Relaxed structures from a DFT study of In on Si's site at the perfect screw dislocation in Si (Fd-3m)

They can include metastable forms and reference structures, such as a clean host or a free molecule. Learned potentials proposed many of the starting structures, and made any amorphous part.

The defect in the dipole's cell (InSi575, net moment 0.8 μB), relaxed in r2SCAN:
576
Lattice="20.3435 -18.8596 1.9249 19.8426 18.8596 -1.9245 0 0 15.3992" pbc="T T T"
Si 28.891 9.813 -0.952
Si 13.284 8.965 -0.696
Si 26.656 9.072 -0.731
Si 13.278 6.609 -0.628
Si 15.502 9.774 -0.556
Si 24.411 13.01 -0.575
Si 17.763 5.877 -0.462
Si 24.442 5.923 -0.528
Si 19.982 6.683 -0.45
Si 19.973 9.04 -0.495
Si 22.195 9.844 -0.535
Si 15.501 12.133 -0.526
Si 22.188 12.203 -0.486
Si 17.72 12.935 -0.448
Si 17.791 3.522 -0.32
Si 17.698 15.291 -0.318
Si 19.91 16.105 -0.295
Si 13.567 -0.453 0.048
Si 15.731 0.363 -0.029
Si 39.059 0.386 0.004
Si 19.851 18.458 -0.049
Si 5.596 0.44 0.08
Si 24.648 -3.504 0.396
Si 13.502 -2.812 0.361
Si 28.691 0.612 0.444
Si 5.485 2.785 0.358
Si 34.552 3.51 0.399
Si 26.867 -2.695 0.535
Si 32.353 2.698 0.541
Si 11.317 -3.702 0.645
Si 7.717 3.508 0.609
Si 11.306 -6.022 0.721
Si 7.709 5.882 0.704
Si 29.142 -6.673 0.834
Si 30.017 6.67 0.853
Si 30.022 9.029 0.926
Si 9.054 -6.688 1.046
Si 9.924 6.649 1.05
Si 9.926 9.012 0.969
Si 31.366 -5.921 1.189
Si 27.76 6.022 1.188
Si 12.164 9.747 1.193
Si 25.545 9.852 1.24
Si 31.351 -3.554 1.268
Si 12.203 2.677 1.349
Si 27.749 3.705 1.274
Si 14.41 5.842 1.342
Si 25.543 12.215 1.3
Si 6.762 -2.665 1.378
Si 16.631 6.645 1.438
Si 23.325 6.706 1.406
Si 16.626 9.003 1.385
Si 23.318 9.064 1.373
Si 18.847 9.806 1.429
Si 14.38 12.912 1.389
Si 4.543 -3.486 1.498
Si 33.577 -2.794 1.52
Si 25.569 2.791 1.539
Si 14.424 3.484 1.491
Si 21.105 5.903 1.482
Si 18.839 12.162 1.471
Si 21.056 12.968 1.462
Si 10.284 -0.551 1.603
Si 18.915 2.736 1.638
Si 21.127 3.547 1.616
Si 21.029 15.322 1.601
Si 33.519 -0.444 1.83
Si 23.312 -0.383 1.93
Si 2.197 0.417 1.904
Si 12.402 0.353 1.883
Si 18.984 0.385 1.903
Si 25.469 0.429 1.856
Si 35.729 0.359 1.927
Si 16.778 -0.431 1.953
Si 6.676 -0.34 2.026
Si 19.159 -16.121 2.18
Si 21.369 -15.305 2.201
Si 21.277 -3.539 2.21
Si 16.831 -2.784 2.187
Si 21.348 -12.949 2.333
Si 19.089 -6.695 2.34
Si 14.618 -3.588 2.291
Si 23.486 -2.725 2.256
Si 35.667 2.707 2.271
Si 4.361 3.575 2.284
Si 16.896 -12.202 2.375
Si 23.566 -12.147 2.409
Si 16.883 -9.848 2.427
Si 23.565 -9.789 2.441
Si 19.102 -9.049 2.383
Si 14.631 -5.943 2.422
Si 21.306 -5.892 2.35
Si 14.679 -12.998 2.472
Si 25.79 -6.627 2.511
Si 10.152 -2.774 2.513
Si 12.414 -9.091 2.626
Si 25.785 -8.982 2.578
Si 12.416 -6.742 2.633
Si 28.038 -3.489 2.574
Si 31.164 3.502 2.57
Si 28.027 -5.859 2.698
Si 8.812 2.866 2.655
Si 31.155 5.86 2.708
Si 8.71 0.56 2.931
Si 28.759 0.608 2.887
Si 28.892 9.83 2.905
Si 7.934 -5.868 3.037
Si 11.059 5.846 3.042
Si 32.514 -6.765 3.106
Si 28.91 2.911 3.122
Si 7.944 -3.499 3.154
Si 30.248 -2.766 3.202
Si 11.06 3.48 3.183
Si 13.286 6.624 3.229
Si 26.654 6.734 3.167
Si 13.282 8.984 3.162
Si 26.658 9.087 3.15
Si 24.437 5.933 3.331
Si 15.505 9.779 3.295
Si 22.192 9.838 3.312
Si 15.5 12.137 3.324
Si 24.408 13 3.265
Si 34.708 -3.588 3.437
Si 17.757 5.869 3.386
Si 19.977 6.676 3.397
Si 19.97 9.034 3.353
Si 22.186 12.195 3.361
Si 17.719 12.939 3.403
Si 36.924 -2.784 3.548
Si 3.395 -2.718 3.48
Si 15.564 2.697 3.473
Si 17.779 3.512 3.526
Si 24.451 3.576 3.458
Si 17.696 15.296 3.535
Si 22.24 2.769 3.565
Si 19.907 16.107 3.56
Si 26.735 -0.333 3.736
Si 3.244 -0.377 3.817
Si 36.898 -0.43 3.794
Si 15.603 0.355 3.83
Si 22.267 0.419 3.838
Si 39.098 0.386 3.84
Si 19.848 18.458 3.83
Si 13.378 -0.459 3.931
Si 20.085 -0.402 3.862
Si 5.408 0.436 3.897
Si 32.503 0.362 3.856
Si 22.495 -16.092 4.1
Si 18.038 -15.341 4.142
Si 17.949 -3.568 4.128
Si 20.159 -2.753 4.106
Si 30.379 -0.543 4.128
Si 24.636 -3.485 4.241
Si 13.489 -2.803 4.21
Si 5.473 2.794 4.209
Si 18.012 -12.984 4.28
Si 24.688 -12.931 4.335
Si 20.231 -12.177 4.27
Si 20.223 -9.819 4.31
Si 15.755 -6.723 4.336
Si 22.438 -6.656 4.299
Si 17.972 -5.922 4.26
Si 34.525 3.489 4.255
Si 13.544 -12.233 4.441
Si 15.759 -9.079 4.368
Si 22.444 -9.015 4.352
Si 24.66 -5.848 4.393
Si 26.855 -2.664 4.358
Si 32.303 2.685 4.401
Si 26.91 -12.15 4.506
Si 13.541 -9.882 4.507
Si 26.911 -9.795 4.518
Si 11.257 -3.526 4.46
Si 7.657 3.684 4.494
Si 11.265 -5.901 4.557
Si 7.669 6.002 4.568
Si 29.148 -6.684 4.685
Si 30.019 6.661 4.697
Si 29.14 -9.044 4.762
Si 9.93 9.023 4.817
Si 30.019 9.022 4.772
Si 9.049 -6.667 4.905
Si 9.921 6.665 4.893
Si 31.401 -6.021 5.007
Si 27.795 5.914 5.046
Si 31.41 -3.698 5.072
Si 27.8 3.55 5.143
Si 12.162 9.767 5.059
Si 25.528 9.88 5.094
Si 6.772 -2.698 5.199
Si 12.213 2.647 5.227
Si 14.411 5.825 5.192
Si 16.627 9 5.235
Si 23.312 9.068 5.225
Si 25.528 12.231 5.157
Si 14.383 12.912 5.245
Si 4.549 -3.503 5.336
Si 14.433 3.464 5.347
Si 21.096 5.908 5.333
Si 16.631 6.639 5.289
Si 23.313 6.711 5.26
Si 18.849 9.805 5.279
Si 18.843 12.163 5.319
Si 21.063 12.971 5.31
Si 33.596 -2.81 5.37
Si 25.576 2.792 5.385
Si 21.039 15.328 5.448
Si 8.69 0.531 5.451
Si 18.905 2.738 5.486
Si 21.116 3.553 5.467
Si 6.572 -0.373 5.731
Si 33.66 -0.449 5.692
Si 18.958 0.386 5.736
Si 25.65 0.443 5.666
Si 16.772 -0.433 5.761
Si 23.436 -0.371 5.763
Si 2.207 0.415 5.805
Si 35.83 0.361 5.766
Si 12.299 0.322 5.879
Si 19.172 -16.123 6.028
Si 21.381 -15.312 6.049
Si 16.822 -2.784 6.029
Si 14.612 -3.592 6.137
Si 21.286 -3.529 6.063
Si 23.5 -2.715 6.113
Si 35.679 2.702 6.111
Si 4.36 3.574 6.14
Si 21.356 -12.956 6.183
Si 16.885 -12.21 6.228
Si 19.1 -9.049 6.236
Si 19.092 -6.692 6.193
Si 21.311 -5.886 6.202
Si 14.664 -13.013 6.33
Si 23.574 -12.154 6.259
Si 16.879 -9.852 6.279
Si 23.566 -9.797 6.29
Si 14.63 -5.947 6.264
Si 25.792 -9.015 6.421
Si 12.407 -6.729 6.436
Si 25.786 -6.653 6.355
Si 28.008 -3.503 6.396
Si 8.821 2.753 6.361
Si 31.126 3.483 6.441
Si 12.407 -9.086 6.45
Si 28.011 -5.87 6.54
Si 10.162 -2.884 6.506
Si 30.36 -0.58 6.647
Si 31.136 5.852 6.561
Si 10.265 -0.578 6.782
Si 28.89 9.818 6.751
Si 7.917 -5.862 6.897
Si 30.257 -2.89 6.915
Si 11.041 5.844 6.883
Si 32.508 -6.74 6.987
Si 7.914 -3.497 7.034
Si 11.028 3.476 7.004
Si 26.649 6.74 6.971
Si 13.286 8.958 7.001
Si 26.653 9.085 6.975
Si 28.907 2.778 7.067
Si 13.28 6.604 7.071
Si 15.503 9.773 7.144
Si 24.41 13.011 7.128
Si 17.763 5.877 7.24
Si 24.437 5.93 7.173
Si 19.973 9.04 7.207
Si 22.194 9.845 7.166
Si 15.502 12.132 7.176
Si 22.188 12.204 7.216
Si 34.712 -3.592 7.295
Si 3.414 -2.72 7.323
Si 15.581 2.705 7.334
Si 24.45 3.575 7.305
Si 19.981 6.683 7.252
Si 17.721 12.933 7.252
Si 36.922 -2.785 7.405
Si 22.238 2.769 7.407
Si 17.79 3.523 7.383
Si 17.698 15.289 7.385
Si 19.91 16.104 7.406
Si 32.395 0.318 7.568
Si 22.276 0.415 7.643
Si 3.377 -0.377 7.679
Si 20.073 -0.401 7.689
Si 26.642 -0.375 7.69
Si 36.888 -0.434 7.673
Si 15.731 0.363 7.676
Si 39.074 0.387 7.701
Si 19.856 18.457 7.651
Si 13.567 -0.452 7.751
Si 5.6 0.44 7.78
Si 28.755 0.55 7.923
Si 22.492 -16.091 7.962
Si 18.044 -15.339 7.985
Si 17.942 -3.563 7.975
Si 20.153 -2.752 7.952
Si 18.015 -12.984 8.127
Si 20.232 -12.178 8.114
Si 22.437 -6.663 8.148
Si 17.964 -5.92 8.108
Si 24.641 -3.505 8.091
Si 13.502 -2.811 8.063
Si 5.487 2.784 8.057
Si 34.524 3.467 8.092
Si 24.69 -12.93 8.195
Si 20.223 -9.823 8.158
Si 15.752 -9.081 8.219
Si 22.444 -9.019 8.199
Si 15.745 -6.723 8.186
Si 24.659 -5.863 8.24
Si 26.861 -2.697 8.228
Si 32.305 2.644 8.22
Si 13.526 -12.23 8.292
Si 11.317 -3.701 8.346
Si 7.718 3.508 8.307
Si 26.905 -12.131 8.404
Si 13.524 -9.865 8.353
Si 26.908 -9.781 8.395
Si 11.306 -6.019 8.422
Si 7.71 5.882 8.402
Si 29.145 -6.676 8.531
Si 29.144 -9.038 8.614
Si 30.017 6.669 8.553
Si 30.022 9.029 8.626
Si 9.054 -6.684 8.747
Si 9.924 6.65 8.748
Si 9.925 9.013 8.666
Si 31.369 -5.925 8.864
Si 31.364 -3.56 8.941
Si 27.763 6.008 8.876
Si 12.164 9.747 8.883
Si 25.545 9.854 8.947
Si 12.202 2.678 9.05
Si 27.756 3.689 8.953
Si 14.409 5.844 9.044
Si 25.543 12.218 9.005
Si 6.762 -2.665 9.079
Si 16.631 6.646 9.139
Si 23.324 6.709 9.11
Si 16.624 9.003 9.087
Si 23.318 9.066 9.075
Si 18.845 9.807 9.13
Si 14.376 12.915 9.089
Si 4.543 -3.486 9.2
Si 33.586 -2.805 9.22
Si 25.571 2.793 9.232
Si 14.423 3.485 9.193
Si 21.105 5.905 9.184
Si 18.837 12.163 9.172
Si 21.055 12.968 9.163
Si 10.282 -0.55 9.304
Si 18.916 2.737 9.34
Si 21.128 3.548 9.321
Si 21.027 15.323 9.303
Si 33.507 -0.457 9.5
Si 25.501 0.432 9.542
Si 23.335 -0.381 9.619
Si 2.201 0.417 9.603
Si 12.4 0.354 9.585
Si 18.985 0.386 9.61
Si 35.724 0.356 9.597
Si 16.779 -0.431 9.658
Si 6.676 -0.34 9.728
Si 19.162 -16.121 9.881
Si 21.371 -15.305 9.901
Si 21.28 -3.539 9.909
Si 16.831 -2.784 9.889
Si 21.349 -12.95 10.033
Si 19.087 -6.7 10.039
Si 21.305 -5.894 10.049
Si 14.619 -3.588 9.992
Si 23.491 -2.724 9.956
Si 35.659 2.699 9.967
Si 4.362 3.574 9.983
Si 16.881 -12.221 10.075
Si 23.566 -12.148 10.108
Si 16.875 -9.862 10.126
Si 23.565 -9.791 10.14
Si 19.096 -9.057 10.083
Si 14.631 -5.943 10.123
Si 14.658 -13.028 10.168
Si 25.789 -6.632 10.209
Si 10.152 -2.773 10.214
Si 12.414 -9.091 10.326
Si 25.784 -8.986 10.276
Si 12.416 -6.742 10.333
Si 28.039 -3.503 10.264
Si 31.158 3.477 10.266
Si 28.025 -5.868 10.394
Si 28.799 0.562 10.403
Si 8.812 2.868 10.355
Si 31.154 5.843 10.403
Si 8.709 0.562 10.632
Si 28.894 9.826 10.606
Si 7.934 -5.867 10.739
Si 11.058 5.85 10.742
Si 32.513 -6.766 10.791
Si 28.913 2.854 10.786
Si 26.663 9.073 10.849
Si 7.944 -3.498 10.856
Si 30.259 -2.801 10.861
Si 11.059 3.483 10.883
Si 13.283 6.633 10.929
Si 26.666 6.715 10.865
Si 13.278 8.994 10.862
Si 24.442 5.93 11.031
Si 15.502 9.782 10.996
Si 22.192 9.838 11.014
Si 15.494 12.139 11.026
Si 24.407 13.001 10.967
Si 17.757 5.87 11.087
Si 19.977 6.677 11.098
Si 19.97 9.034 11.054
Si 22.186 12.196 11.062
Si 17.714 12.941 11.104
Si 34.701 -3.586 11.151
Si 36.918 -2.786 11.248
Si 3.393 -2.717 11.182
Si 15.564 2.698 11.174
Si 17.78 3.513 11.227
Si 24.462 3.575 11.158
Si 17.69 15.298 11.237
Si 22.25 2.767 11.265
Si 19.902 16.108 11.261
Si 26.793 -0.342 11.401
Si 3.241 -0.377 11.52
Si 36.885 -0.431 11.48
Si 32.506 0.346 11.526
Si 15.602 0.356 11.532
Si 22.296 0.416 11.536
Si 39.088 0.384 11.53
Si 19.833 18.459 11.528
Si 30.381 -0.569 11.634
Si 13.377 -0.458 11.631
Si 20.105 -0.401 11.561
Si 5.406 0.436 11.598
Si 22.496 -16.094 11.8
Si 18.031 -15.346 11.838
Si 17.953 -3.568 11.827
Si 20.164 -2.753 11.806
Si 24.648 -3.489 11.938
Si 13.488 -2.803 11.91
Si 5.472 2.795 11.91
Si 18.007 -12.989 11.979
Si 24.687 -12.933 12.035
Si 20.227 -12.18 11.968
Si 20.22 -9.822 12.009
Si 15.755 -6.726 12.035
Si 22.437 -6.659 11.997
Si 17.973 -5.924 11.959
Si 34.517 3.479 11.954
Si 13.54 -12.244 12.14
Si 15.757 -9.084 12.067
Si 22.442 -9.019 12.05
Si 24.659 -5.854 12.091
Si 26.871 -2.674 12.056
Si 32.297 2.664 12.1
Si 26.91 -12.151 12.205
Si 13.539 -9.89 12.205
Si 26.909 -9.797 12.217
Si 11.257 -3.527 12.159
Si 7.657 3.685 12.195
Si 11.265 -5.902 12.257
Si 7.669 6.004 12.268
Si 29.146 -6.685 12.386
Si 30.025 6.645 12.397
Si 29.138 -9.044 12.462
Si 9.928 9.028 12.519
Si 30.021 9.011 12.47
Si 9.05 -6.669 12.605
Si 9.92 6.669 12.594
Si 31.405 -6.03 12.693
Si 27.81 5.876 12.74
Si 31.403 -3.714 12.763
Si 27.821 3.498 12.844
Si 12.158 9.778 12.762
Si 25.532 9.873 12.791
Si 6.771 -2.696 12.899
Si 12.212 2.648 12.926
Si 14.409 5.831 12.891
Si 16.625 9.001 12.934
Si 23.313 9.065 12.924
Si 25.53 12.226 12.855
Si 14.378 12.918 12.947
Si 4.549 -3.502 13.038
Si 14.432 3.468 13.046
Si 21.099 5.906 13.032
Si 16.63 6.641 12.988
Si 23.318 6.708 12.959
Si 18.848 9.806 12.978
Si 18.841 12.164 13.018
Si 21.062 12.972 13.01
Si 33.578 -2.795 13.079
Si 25.587 2.783 13.084
Si 21.037 15.329 13.147
Si 8.689 0.532 13.153
Si 18.909 2.737 13.184
Si 21.121 3.551 13.165
Si 6.57 -0.372 13.432
Si 33.647 -0.428 13.404
Si 18.967 0.385 13.431
Si 25.709 0.439 13.355
Si 16.778 -0.434 13.457
Si 23.479 -0.374 13.46
Si 2.196 0.415 13.504
Si 35.824 0.361 13.454
Si 12.297 0.323 13.578
Si 19.166 -16.126 13.725
Si 21.376 -15.317 13.746
Si 16.824 -2.785 13.727
Si 14.613 -3.593 13.836
Si 21.295 -3.528 13.762
Si 23.513 -2.717 13.812
Si 35.677 2.704 13.812
Si 4.357 3.573 13.84
Si 21.351 -12.962 13.88
Si 16.882 -12.214 13.927
Si 19.099 -9.05 13.935
Si 19.094 -6.693 13.893
Si 21.314 -5.885 13.901
Si 14.661 -13.021 14.029
Si 23.568 -12.163 13.957
Si 16.878 -9.855 13.978
Si 23.557 -9.81 13.989
Si 14.63 -5.949 13.963
Si 12.408 -9.091 14.148
Si 25.78 -9.035 14.121
Si 12.407 -6.733 14.134
Si 25.766 -6.681 14.053
Si 27.984 -3.555 14.103
Si 8.82 2.755 14.061
Si 27.98 -5.904 14.241
Si 10.162 -2.884 14.205
Si 31.127 3.461 14.155
In 30.306 -0.545 14.28
Si 31.138 5.836 14.264
Si 10.264 -0.578 14.481
Si 7.917 -5.863 14.596
Si 30.223 -3.044 14.625
Si 11.041 5.846 14.583
Si 32.5 -6.726 14.693
Si 7.914 -3.498 14.733
Si 11.028 3.478 14.704
Si 26.657 6.723 14.664
Si 28.906 2.774 14.816
Si 34.701 -3.586 14.995
Si 3.412 -2.719 15.023
Si 15.581 2.705 15.031
Si 24.457 3.567 15.004
Si 36.914 -2.782 15.107
Si 22.243 2.765 15.105
Si 22.291 0.411 15.334
Si 32.484 0.403 15.332
Si 3.372 -0.376 15.377
Si 20.083 -0.402 15.383
Si 26.648 -0.363 15.426
Si 36.868 -0.43 15.376
Si 20.156 -2.753 15.649
Si 22.489 -16.091 15.661
Si 18.042 -15.338 15.683
Si 17.944 -3.563 15.672
Si 18.016 -12.983 15.825
Si 20.233 -12.178 15.813
Si 22.436 -6.663 15.85
Si 17.965 -5.92 15.807
Si 24.688 -12.931 15.895
Si 20.223 -9.822 15.857
Si 15.752 -9.081 15.918
Si 22.443 -9.02 15.899
Si 15.746 -6.723 15.885
Si 24.658 -5.865 15.939
Si 13.526 -12.234 15.994
Si 26.903 -12.132 16.105
Si 13.524 -9.868 16.052
Si 26.906 -9.782 16.096
Si 29.142 -9.037 16.318
